Relaxed structures from a DFT study of a free-standing (100) film of 5 cation layers cut from rock salt (Fm-3m) AlN; bare

They can include metastable forms, forms that only their symmetry keeps from distorting, and reference structures, such as a clean host or a free molecule. Many lattices were held, and may come from another functional. Learned potentials proposed many of the starting structures, and made any amorphous part.

A film (5 Al and 5 N atoms), relaxed in r2SCAN+rVV10:
10
Lattice="2.8496 0 0 0 2.8496 0 0 0 22.1" pbc="T T F"
Al 1.427 1.406 7.047
N 0.002 2.831 6.977
N 1.427 1.406 9.038
Al 0.002 2.831 9.027
Al 1.427 1.406 11.05
N 0.002 2.83 11.05
N 1.426 1.405 13.062
Al 0.002 2.83 13.073
Al 1.426 1.405 15.053
N 0.001 2.83 15.123
